Relaxed structures from a DFT study of an O vacancy near the interface of GeO2 on Ge(001)

They can include metastable forms and reference structures, such as a clean host or a free molecule. Learned potentials proposed many of the starting structures, and made any amorphous part.

A periodic cell (Ge124H6O62, charge -2), relaxed in r2SCAN:
192
Lattice="11.3532 0 0 0 11.3532 0 0.4811 -0.3806 28.5721" pbc="T T T"
O 5.222 4.798 0.047
H 4.29 9.29 0.101
O 5.777 0.57 0.583
O 8.64 8.28 0.813
H 11.126 5.38 1.082
Ge 7.164 1.433 1.341
Ge 2.272 1.96 1.309
Ge 2.005 7.445 1.358
Ge 9.788 9.528 1.366
Ge 3.817 9.199 1.541
Ge 10.184 4.295 1.613
Ge 7.442 7.119 1.6
Ge 5.123 4.928 1.871
Ge 2.891 11.223 2.645
Ge 0.225 2.611 2.694
Ge 2.926 5.562 2.701
Ge 0.167 8.403 2.717
Ge 8.575 11.229 2.665
Ge 5.797 2.799 2.845
Ge 5.702 8.307 2.851
Ge 8.663 5.556 3.015
Ge 4.411 1.197 4.138
Ge 10.054 1.28 4.118
Ge 1.503 4.142 4.159
Ge 7.148 9.844 4.151
Ge 1.526 9.867 4.196
Ge 7.247 4.085 4.342
Ge 4.306 6.912 4.29
Ge 10.162 7 4.256
Ge 2.992 2.705 5.52
Ge 2.93 8.419 5.642
Ge 8.646 8.442 5.559
Ge 5.815 11.242 5.65
Ge 11.431 11.236 5.598
Ge 8.701 2.665 5.659
Ge 5.78 5.524 5.673
Ge 0.183 5.552 5.668
Ge 1.544 1.32 6.97
Ge 7.232 7.001 6.995
Ge 4.387 9.816 7.044
Ge 10.038 9.823 7.049
Ge 7.253 1.279 7.074
Ge 4.37 4.085 7.052
Ge 10.096 4.126 7.055
Ge 1.567 6.976 7.09
Ge 2.953 -0.098 8.405
Ge 8.64 5.57 8.409
Ge 5.821 8.392 8.449
Ge 0.168 2.714 8.456
Ge 5.813 2.694 8.462
Ge 2.982 5.533 8.483
Ge 11.462 8.385 8.457
Ge 8.646 11.223 8.503
Ge 7.237 4.159 9.836
Ge 1.564 9.815 9.83
Ge 4.365 1.288 9.86
Ge 10.101 1.297 9.883
Ge 1.563 4.117 9.91
Ge 4.423 6.963 9.881
Ge 10.039 6.961 9.872
Ge 7.216 9.801 9.91
Ge 8.679 2.771 11.243
Ge 5.749 -0.135 11.285
Ge 11.528 -0.147 11.278
Ge 2.997 2.7 11.324
Ge 5.825 5.529 11.296
Ge 11.468 5.548 11.284
Ge 2.995 8.418 11.258
Ge 8.637 8.371 11.315
Ge 7.179 1.377 12.573
Ge 1.563 6.991 12.639
Ge 1.603 1.234 12.727
Ge 4.405 4.138 12.747
Ge 10.08 4.14 12.745
Ge 7.209 6.947 12.734
Ge 10.109 9.791 12.686
Ge 4.359 9.814 12.772
Ge 8.607 -0.05 13.884
Ge 5.838 2.706 14.149
Ge 11.547 2.666 14.086
Ge 2.943 5.588 14.088
Ge 11.564 8.368 14.134
Ge 8.657 5.579 14.165
Ge 5.758 8.35 14.152
Ge 2.971 -0.138 14.28
Ge 7.302 9.84 15.311
Ge 10.045 1.224 15.373
Ge 1.61 4.099 15.495
Ge 7.248 4.143 15.578
Ge 10.161 6.941 15.567
Ge 4.252 7.001 15.625
Ge 4.507 1.247 15.651
Ge 1.542 9.754 15.737
Ge 9.151 8.922 16.576
Ge 10.871 10.742 16.725
Ge 8.941 2.861 16.792
Ge 3.326 3.02 16.915
Ge 11.341 5.248 16.895
Ge 5.625 5.441 16.881
Ge 6.022 11.116 16.893
O 10.099 4.066 17.343
Ge 2.941 8.381 17.286
O 4.476 4.24 17.541
H 6.904 0.604 17.814
H 0.575 5.634 18.234
O 6.384 6.425 18.169
O 8.4 8.812 18.198
O 10.769 0.14 18.351
O 8.476 2.135 18.351
O 2.517 2.439 18.387
Ge 4.7 9.708 18.372
O 2.099 7.436 18.616
O 3.954 11.067 19.238
O 10.687 7.498 19.375
O 6.741 3.888 19.548
O 5.517 8.74 19.633
Ge 6.354 7.21 19.736
Ge 9.194 8.388 19.691
O 1.094 9.758 19.712
Ge 8.254 3.015 19.832
Ge 0.968 8.017 19.831
Ge 11.048 10.797 19.917
Ge 2.601 2.927 20.059
O 9.619 4.028 20.204
O 3.844 4.125 20.301
O 1.112 3.735 20.442
O 7.954 7.441 20.458
O 9.697 9.845 20.537
Ge 5.506 4.393 20.703
Ge 3.975 0.208 20.899
O 11.449 0.765 20.947
O 5.615 6.122 20.907
O 2.836 1.515 21.055
O 8.051 1.909 21.168
O 5.596 0.74 21.286
Ge 10.966 3.907 21.311
O 1.289 7.612 21.498
O 3.533 10.194 21.874
Ge 6.575 1.92 22.114
O 10.942 5.456 22.062
O 5.908 3.543 22.18
O 10.698 2.773 22.603
O 5.704 8.38 22.552
Ge 11.252 1.118 22.65
Ge 0.481 6.738 22.8
Ge 4.46 9.481 23.169
O 10.1 -0.002 23.266
O 3.385 2.932 23.499
O 1.334 1.011 23.635
O 10.501 7.572 23.615
O 6.987 1.541 23.745
O 7.756 6.433 23.716
Ge 6.167 7.193 23.791
H 3.93 3.619 23.903
O 1.775 6.247 23.87
O 4.729 6.16 24.018
O 3.271 8.632 24.124
O 5.07 10.853 24.064
Ge 2.16 2.261 24.547
Ge 9.301 6.729 24.617
Ge 3.227 6.946 24.596
O 7.967 10.382 24.606
Ge 6.587 0.102 24.65
Ge 9.552 -0.236 24.923
O 1.044 3.544 24.916
O 10.119 5.244 25.061
O 6.117 8.341 25.126
O 10.482 9.841 25.626
H 9.504 1.044 25.729
O 2.984 1.482 25.869
Ge 11.273 4.304 26.009
O 8.817 7.681 26.01
O 6.454 0.67 26.292
O 3.103 6.71 26.316
O 1.708 10.275 26.44
Ge 7.166 8.067 26.493
O 10.452 2.976 26.81
O 0.513 7.782 26.855
Ge 11.574 9.497 26.926
Ge 2.731 0.195 27.029
O 6.464 6.592 27.084
O 0.86 5.145 27.222
O 4.245 10.722 27.36
O 8.33 4.457 27.532
Ge 1.743 6.667 27.48
O 6.976 9.468 27.51
Ge 5.969 10.93 27.566
Ge 9.409 3.238 28.232
Ge 7.09 5.464 28.283
O 1.941 0.867 28.409
O 8.521 1.724 28.504
O 10.935 9.962 28.483

A periodic cell (Ge124H6O62, charge -1, net moment 1 μB), relaxed in r2SCAN:
192
Lattice="11.3532 0 0 0 11.3532 0 0.4811 -0.3806 28.5721" pbc="T T T"
O 4.951 4.799 0.07
H 4.34 9.264 0.079
O 5.769 0.583 0.575
O 8.58 8.219 0.763
H 11.109 5.437 1.015
Ge 7.189 1.378 1.34
Ge 2.048 7.421 1.322
Ge 9.754 9.46 1.332
Ge 2.264 1.939 1.422
Ge 4.138 3.884 1.397
Ge 3.858 9.179 1.515
Ge 10.187 4.349 1.567
Ge 7.454 7.11 1.667
Ge 3.018 11.225 2.637
Ge 0.245 2.73 2.708
Ge 2.973 5.577 2.734
Ge 0.191 8.384 2.671
Ge 8.596 11.188 2.661
Ge 5.848 2.811 2.812
Ge 5.743 8.36 2.863
Ge 8.736 5.59 3.039
Ge 10.094 1.276 4.062
Ge 1.528 9.9 4.123
Ge 4.474 1.239 4.154
Ge 1.539 4.2 4.203
Ge 7.187 9.86 4.189
Ge 7.234 4.157 4.303
Ge 4.394 6.897 4.262
Ge 10.213 7.039 4.284
Ge 3.016 2.72 5.528
Ge 8.706 2.683 5.576
Ge 2.956 8.424 5.557
Ge 8.674 8.456 5.578
Ge 0.109 11.254 5.577
Ge 5.804 5.54 5.71
Ge 0.201 5.58 5.702
Ge 5.844 11.256 5.667
Ge 1.566 1.327 6.964
Ge 10.091 4.129 7.03
Ge 7.264 7.018 7.013
Ge 4.395 9.811 7.017
Ge 10.069 9.848 7.045
Ge 7.289 1.312 7.055
Ge 4.388 4.093 7.066
Ge 1.613 7.012 7.076
Ge 2.972 -0.099 8.394
Ge 0.176 2.725 8.436
Ge 8.665 5.574 8.412
Ge 0.144 8.408 8.447
Ge 5.834 8.41 8.442
Ge 8.673 -0.103 8.492
Ge 5.842 2.705 8.46
Ge 3.003 5.556 8.48
Ge 4.388 1.291 9.846
Ge 7.256 4.17 9.841
Ge 1.584 9.831 9.835
Ge 10.123 1.314 9.883
Ge 1.573 4.133 9.893
Ge 4.444 6.977 9.883
Ge 10.071 6.974 9.859
Ge 7.235 9.824 9.894
Ge 8.698 2.782 11.245
Ge 0.193 -0.132 11.28
Ge 5.767 -0.125 11.281
Ge 3.01 2.707 11.305
Ge 5.842 5.541 11.3
Ge 11.487 5.559 11.278
Ge 3.013 8.43 11.259
Ge 8.655 8.384 11.297
Ge 7.194 1.387 12.571
Ge 1.581 7 12.637
Ge 1.623 1.248 12.726
Ge 4.415 4.143 12.74
Ge 10.098 4.154 12.743
Ge 7.23 6.963 12.729
Ge 10.123 9.801 12.681
Ge 4.377 9.826 12.772
Ge 8.618 -0.044 13.883
Ge 5.846 2.712 14.147
Ge 11.562 2.675 14.083
Ge 2.958 5.593 14.085
Ge 5.773 8.357 14.15
Ge 11.577 8.376 14.128
Ge 8.67 5.59 14.16
Ge 2.984 -0.131 14.279
Ge 7.311 9.85 15.31
Ge 10.058 1.233 15.369
Ge 1.62 4.107 15.494
Ge 7.258 4.153 15.572
Ge 4.264 7.007 15.624
Ge 10.172 6.95 15.562
Ge 4.515 1.254 15.655
Ge 1.554 9.758 15.737
Ge 9.161 8.931 16.573
Ge 10.882 10.75 16.721
Ge 8.95 2.867 16.786
Ge 3.329 3.026 16.921
Ge 11.349 5.255 16.891
Ge 5.635 5.445 16.882
Ge 6.026 11.118 16.898
O 10.106 4.074 17.337
Ge 2.944 8.379 17.294
O 4.486 4.244 17.537
H 6.91 0.608 17.815
H 0.584 5.642 18.229
O 6.389 6.422 18.176
O 8.404 8.814 18.19
O 10.788 0.149 18.346
O 8.477 2.137 18.341
O 2.515 2.457 18.393
Ge 4.708 9.705 18.379
O 2.107 7.436 18.629
O 3.961 11.062 19.248
O 10.69 7.503 19.37
O 6.75 3.887 19.555
O 5.517 8.734 19.642
Ge 6.363 7.207 19.742
Ge 9.198 8.396 19.685
O 1.103 9.759 19.717
Ge 8.26 3.008 19.828
Ge 0.968 8.019 19.835
Ge 11.058 10.802 19.912
Ge 2.61 2.939 20.068
O 9.633 4.011 20.196
O 3.856 4.136 20.299
O 1.129 3.752 20.474
O 7.963 7.45 20.459
O 9.702 9.854 20.527
Ge 5.517 4.394 20.712
Ge 3.976 0.205 20.908
O 11.456 0.768 20.947
O 5.637 6.123 20.926
O 2.85 1.523 21.058
O 8.053 1.897 21.161
O 5.599 0.703 21.328
Ge 10.967 3.904 21.317
O 1.264 7.616 21.511
O 3.517 10.203 21.899
Ge 6.582 1.908 22.112
O 10.91 5.45 22.078
O 5.906 3.526 22.184
Ge 11.252 1.115 22.648
O 10.699 2.769 22.612
O 5.703 8.398 22.594
Ge 0.448 6.738 22.802
Ge 4.438 9.484 23.191
O 10.11 -0.02 23.263
O 3.324 3.017 23.448
O 1.335 1.017 23.639
O 10.472 7.567 23.636
O 6.99 1.525 23.747
O 7.732 6.421 23.713
Ge 6.144 7.175 23.799
H 3.906 3.669 23.858
O 1.734 6.243 23.885
O 4.701 6.137 23.976
O 3.252 8.62 24.142
O 5.053 10.823 24.131
Ge 2.157 2.288 24.517
Ge 6.588 0.087 24.648
Ge 9.265 6.72 24.621
Ge 3.209 6.923 24.572
O 7.959 10.355 24.6
Ge 9.548 -0.267 24.91
O 1.015 3.522 24.961
O 10.067 5.23 25.078
O 6.073 8.24 25.2
O 10.471 9.798 25.616
H 9.504 1.002 25.735
O 3.058 1.523 25.806
Ge 11.239 4.315 26.013
O 8.768 7.609 26.056
O 6.465 0.654 26.297
O 3.122 6.651 26.294
O 1.635 10.462 26.507
Ge 7.125 7.991 26.566
O 10.372 3.021 26.821
O 0.604 7.841 26.849
Ge 11.573 9.533 26.921
Ge 2.78 0.302 27.018
O 0.816 5.177 27.223
O 6.401 6.59 27.294
O 4.23 10.745 27.399
Ge 1.771 6.658 27.453
O 6.961 9.446 27.526
Ge 5.971 10.911 27.559
O 8.101 4.338 27.678
Ge 9.349 3.229 28.253
O 2.101 1.14 28.384
O 8.603 1.646 28.54
Ge 6.909 5.377 28.47
O 10.88 9.938 28.477

A periodic cell (Ge124H6O62), relaxed in r2SCAN:
192
Lattice="11.3532 0 0 0 11.3532 0 0.4811 -0.3806 28.5721" pbc="T T T"
O 4.886 4.701 0.122
H 4.323 9.263 0.058
O 5.759 0.556 0.558
O 8.547 8.19 0.768
H 11.102 5.441 0.999
Ge 7.18 1.342 1.319
Ge 2.029 7.422 1.302
Ge 9.727 9.434 1.323
Ge 2.253 1.931 1.418
Ge 4.119 3.864 1.518
Ge 10.182 4.348 1.538
Ge 3.846 9.181 1.492
Ge 7.416 7.079 1.657
Ge 0.252 2.754 2.716
Ge 0.176 8.378 2.662
Ge 3.037 11.232 2.654
Ge 8.585 11.17 2.654
Ge 5.87 2.766 2.833
Ge 2.934 5.602 2.758
Ge 5.724 8.359 2.857
Ge 8.73 5.58 3.027
Ge 10.096 1.264 4.045
Ge 1.51 9.903 4.113
Ge 4.477 1.23 4.181
Ge 1.528 4.207 4.227
Ge 7.176 9.852 4.186
Ge 7.235 4.155 4.302
Ge 4.389 6.898 4.267
Ge 10.199 7.034 4.276
Ge 3.011 2.722 5.542
Ge 8.71 2.68 5.57
Ge 2.949 8.43 5.554
Ge 8.667 8.45 5.578
Ge 0.103 11.255 5.579
Ge 5.803 5.538 5.71
Ge 0.181 5.585 5.71
Ge 5.845 11.241 5.68
Ge 1.559 1.325 6.969
Ge 10.083 4.125 7.033
Ge 7.26 7.016 7.015
Ge 4.386 9.806 7.022
Ge 10.062 9.845 7.042
Ge 7.291 1.308 7.051
Ge 4.388 4.098 7.071
Ge 1.601 7.016 7.07
Ge 2.966 -0.1 8.398
Ge 0.169 2.723 8.441
Ge 8.657 5.572 8.415
Ge 5.829 8.406 8.446
Ge 8.673 -0.103 8.494
Ge 5.847 2.708 8.461
Ge 3.002 5.566 8.48
Ge 11.492 8.413 8.45
Ge 4.389 1.291 9.842
Ge 7.254 4.172 9.847
Ge 1.58 9.832 9.839
Ge 10.118 1.314 9.888
Ge 1.567 4.138 9.889
Ge 4.44 6.981 9.889
Ge 10.066 6.974 9.858
Ge 7.23 9.825 9.893
Ge 0.189 -0.129 11.281
Ge 5.766 -0.121 11.283
Ge 3.011 2.715 11.297
Ge 8.694 2.784 11.251
Ge 5.84 5.544 11.302
Ge 11.485 5.562 11.281
Ge 3.009 8.433 11.264
Ge 8.654 8.388 11.296
Ge 7.19 1.39 12.576
Ge 1.578 7.002 12.64
Ge 1.621 1.254 12.719
Ge 4.413 4.147 12.74
Ge 10.094 4.157 12.745
Ge 7.228 6.967 12.729
Ge 10.121 9.804 12.681
Ge 4.375 9.829 12.773
Ge 8.617 -0.04 13.882
Ge 11.564 2.682 14.083
Ge 2.955 5.596 14.088
Ge 11.574 8.379 14.128
Ge 5.84 2.716 14.15
Ge 8.671 5.598 14.164
Ge 5.773 8.363 14.152
Ge 2.985 -0.12 14.278
Ge 7.31 9.856 15.311
Ge 10.058 1.238 15.364
Ge 1.62 4.111 15.497
Ge 7.254 4.159 15.569
Ge 4.263 7.01 15.624
Ge 10.173 6.957 15.569
Ge 4.512 1.258 15.663
Ge 1.55 9.767 15.729
Ge 9.158 8.938 16.574
Ge 10.881 10.757 16.721
Ge 8.944 2.871 16.78
Ge 3.323 3.03 16.93
Ge 11.348 5.258 16.897
Ge 5.633 5.45 16.886
Ge 6.025 11.119 16.901
O 10.096 4.082 17.322
Ge 2.943 8.392 17.291
O 4.485 4.246 17.533
H 6.909 0.61 17.816
H 0.579 5.631 18.239
O 6.381 6.427 18.179
O 8.394 8.825 18.185
O 10.797 0.155 18.343
O 8.466 2.135 18.327
O 2.497 2.475 18.398
Ge 4.707 9.707 18.386
O 2.092 7.44 18.606
O 3.959 11.066 19.246
O 10.678 7.51 19.346
O 6.754 3.889 19.555
O 5.506 8.731 19.648
Ge 6.359 7.207 19.749
Ge 9.191 8.404 19.679
O 1.103 9.756 19.714
Ge 8.257 2.997 19.822
Ge 0.956 8.017 19.823
Ge 11.062 10.803 19.91
Ge 2.607 2.946 20.078
O 9.646 3.981 20.178
O 3.863 4.135 20.291
O 1.139 3.767 20.51
O 7.959 7.457 20.457
O 9.701 9.859 20.52
Ge 5.521 4.39 20.715
Ge 3.968 0.203 20.908
O 11.459 0.769 20.946
O 5.645 6.118 20.936
O 2.847 1.524 21.059
O 8.046 1.883 21.152
O 5.592 0.687 21.338
Ge 10.958 3.891 21.325
O 1.236 7.596 21.498
O 3.499 10.2 21.894
Ge 6.579 1.897 22.109
O 10.867 5.437 22.087
O 5.907 3.516 22.184
Ge 11.248 1.103 22.648
O 10.686 2.755 22.62
O 5.683 8.391 22.593
Ge 0.409 6.732 22.793
Ge 4.414 9.474 23.185
O 10.122 -0.053 23.256
O 3.316 3.023 23.439
O 1.329 1.014 23.643
O 10.433 7.56 23.636
O 6.984 1.506 23.744
O 7.7 6.397 23.7
H 3.883 3.692 23.841
Ge 6.11 7.147 23.779
O 4.66 6.114 23.944
O 1.689 6.243 23.888
O 3.225 8.608 24.132
O 5.032 10.8 24.144
Ge 2.151 2.293 24.507
Ge 3.179 6.909 24.55
Ge 6.577 0.063 24.631
Ge 9.227 6.701 24.611
O 7.942 10.324 24.573
Ge 9.528 -0.295 24.89
O 1.014 3.526 24.97
O 10.042 5.218 25.075
O 6.024 8.181 25.204
O 10.425 9.766 25.631
H 9.477 0.977 25.711
O 3.055 1.529 25.8
Ge 11.223 4.314 26.002
O 8.712 7.548 26.07
O 6.466 0.615 26.29
O 3.107 6.636 26.278
O 1.588 10.496 26.509
Ge 7.067 7.926 26.571
O 10.35 3.021 26.812
O 0.601 7.849 26.863
Ge 11.548 9.535 26.92
Ge 2.767 0.308 27.003
O 0.788 5.18 27.225
O 6.329 6.535 27.326
Ge 1.76 6.649 27.431
O 4.203 10.739 27.405
O 6.904 9.386 27.53
Ge 5.951 10.875 27.541
O 8.033 4.281 27.701
Ge 9.327 3.207 28.239
O 2.108 1.161 28.379
O 8.617 1.611 28.542
Ge 6.837 5.313 28.49
O 10.858 9.926 28.484

A periodic cell (Ge124H6O62), relaxed in r2SCAN:
192
Lattice="11.3532 0 0 0 11.3532 0 0.4811 -0.3806 28.5721" pbc="T T T"
O 2.206 1.777 0.051
H 4.268 9.327 0.089
O 4.969 5.156 0.363
O 5.754 0.532 0.518
O 8.602 8.214 0.831
H 11.112 5.344 1.024
Ge 1.105 0.843 1.221
Ge 7.201 1.278 1.264
Ge 2.025 7.436 1.292
Ge 9.77 9.484 1.318
Ge 3.82 9.197 1.533
Ge 10.159 4.29 1.593
Ge 4.409 4.239 1.725
Ge 7.466 7.122 1.682
Ge 0.172 2.615 2.716
Ge 0.179 8.383 2.667
Ge 2.869 11.18 2.681
Ge 8.577 11.153 2.679
Ge 5.907 2.674 2.831
Ge 2.756 5.604 2.804
Ge 5.697 8.33 2.85
Ge 8.711 5.561 3.043
Ge 4.378 1.191 4.129
Ge 10.018 1.251 4.119
Ge 1.436 4.093 4.225
Ge 1.506 9.814 4.2
Ge 7.146 9.822 4.185
Ge 7.224 4.134 4.334
Ge 4.373 6.855 4.275
Ge 10.181 7.028 4.272
Ge 2.979 2.687 5.542
Ge 8.655 2.638 5.635
Ge 2.915 8.354 5.614
Ge 8.643 8.432 5.586
Ge 5.802 11.236 5.643
Ge 11.414 11.206 5.597
Ge 5.767 5.494 5.73
Ge 0.149 5.559 5.7
Ge 1.523 1.288 6.975
Ge 10.053 4.113 7.048
Ge 7.237 6.991 7.019
Ge 4.373 9.784 7.017
Ge 7.227 1.265 7.082
Ge 4.345 4.056 7.088
Ge 1.565 6.951 7.11
Ge 10.031 9.816 7.069
Ge 0.144 2.702 8.448
Ge 8.63 5.553 8.432
Ge 2.942 11.222 8.402
Ge 5.807 2.679 8.486
Ge 2.974 5.523 8.512
Ge 5.808 8.388 8.452
Ge 11.464 8.383 8.47
Ge 8.641 11.223 8.513
Ge 4.355 1.263 9.862
Ge 10.092 1.295 9.897
Ge 1.541 4.104 9.915
Ge 7.226 4.148 9.86
Ge 4.417 6.96 9.897
Ge 10.042 6.95 9.879
Ge 1.558 9.807 9.851
Ge 7.208 9.799 9.911
Ge 5.745 -0.142 11.297
Ge 11.525 -0.143 11.291
Ge 2.985 2.687 11.319
Ge 8.677 2.77 11.264
Ge 5.821 5.53 11.314
Ge 11.465 5.543 11.3
Ge 2.991 8.413 11.279
Ge 8.635 8.368 11.312
Ge 7.175 1.373 12.584
Ge 1.6 1.237 12.74
Ge 4.392 4.131 12.749
Ge 1.561 6.986 12.661
Ge 7.212 6.95 12.743
Ge 10.103 9.788 12.69
Ge 10.077 4.143 12.765
Ge 4.358 9.812 12.788
Ge 8.604 -0.054 13.892
Ge 11.553 2.674 14.103
Ge 2.944 5.582 14.109
Ge 11.557 8.374 14.144
Ge 5.827 2.705 14.153
Ge 8.66 5.593 14.181
Ge 5.767 8.353 14.165
Ge 2.971 -0.131 14.289
Ge 7.3 9.85 15.329
Ge 10.047 1.226 15.37
Ge 1.609 4.102 15.526
Ge 7.236 4.153 15.571
Ge 4.262 7.004 15.635
Ge 10.158 6.958 15.592
Ge 4.504 1.248 15.666
Ge 1.536 9.769 15.74
Ge 9.153 8.949 16.599
Ge 8.927 2.861 16.767
Ge 10.878 10.77 16.753
Ge 3.331 3.018 16.941
Ge 11.332 5.255 16.916
Ge 5.634 5.448 16.905
Ge 6.015 11.118 16.917
O 10.069 4.081 17.309
Ge 2.947 8.4 17.277
O 4.487 4.24 17.541
H 6.901 0.617 17.822
O 6.398 6.404 18.207
O 8.387 8.859 18.212
O 8.466 2.119 18.316
H 0.541 5.613 18.272
O 10.801 0.187 18.37
O 2.562 2.429 18.425
Ge 4.702 9.702 18.402
O 2.08 7.44 18.572
O 10.679 7.54 19.343
O 3.947 11.037 19.291
O 6.781 3.877 19.566
Ge 9.2 8.441 19.699
O 5.492 8.704 19.651
O 1.119 9.778 19.681
Ge 8.286 2.985 19.811
Ge 6.378 7.202 19.769
Ge 0.965 8.04 19.792
Ge 11.092 10.833 19.935
Ge 2.659 2.947 20.091
O 9.681 3.965 20.151
O 3.901 4.154 20.301
O 1.174 3.767 20.463
O 7.973 7.489 20.478
O 9.732 9.886 20.547
Ge 5.56 4.374 20.737
Ge 3.994 0.197 20.946
O 11.54 0.773 20.987
O 5.712 6.101 20.979
O 2.912 1.551 21.105
O 8.095 1.867 21.138
O 5.64 0.652 21.334
Ge 11.003 3.913 21.286
O 1.282 7.637 21.464
O 10.91 5.48 21.997
O 3.486 10.238 21.971
Ge 6.633 1.861 22.101
O 5.933 3.47 22.191
O 5.65 8.389 22.53
O 10.761 2.817 22.62
Ge 11.298 1.158 22.68
Ge 0.442 6.764 22.737
Ge 4.436 9.478 23.219
O 10.129 0.031 23.257
O 3.249 3.162 23.426
O 7.702 6.402 23.607
O 10.445 7.576 23.552
O 7.085 1.471 23.723
Ge 6.107 7.135 23.689
O 1.326 1.119 23.754
H 3.882 3.785 23.808
O 4.669 6.098 23.896
O 1.693 6.283 23.86
O 5.124 10.799 24.131
O 3.278 8.602 24.204
Ge 9.226 6.72 24.504
Ge 3.2 6.883 24.547
Ge 6.67 0.046 24.633
Ge 2.164 2.424 24.57
O 8.038 10.3 24.627
Ge 9.636 -0.317 24.906
O 9.971 5.203 24.976
O 1.098 3.685 25.126
O 6.054 8.197 25.103
O 10.676 9.766 25.499
H 9.581 0.904 25.801
O 3.147 1.726 25.842
O 8.774 7.634 25.945
Ge 11.168 4.436 26.006
O 3.131 6.408 26.237
O 6.524 0.621 26.28
Ge 7.126 7.989 26.449
O 1.366 -0.251 26.789
O 10.373 3.111 26.842
O 1.275 8.28 26.847
Ge 11.671 9.714 26.918
Ge 2.883 0.556 27.104
O 0.489 5.574 27.169
O 6.468 6.535 27.156
O 4.198 10.733 27.235
Ge 1.834 6.713 27.409
O 6.887 9.38 27.478
Ge 5.934 10.872 27.492
O 7.956 4.174 27.728
Ge 9.329 3.194 28.265
O 10.636 9.822 28.321
Ge 7.023 5.481 28.429
O 8.658 1.569 28.516
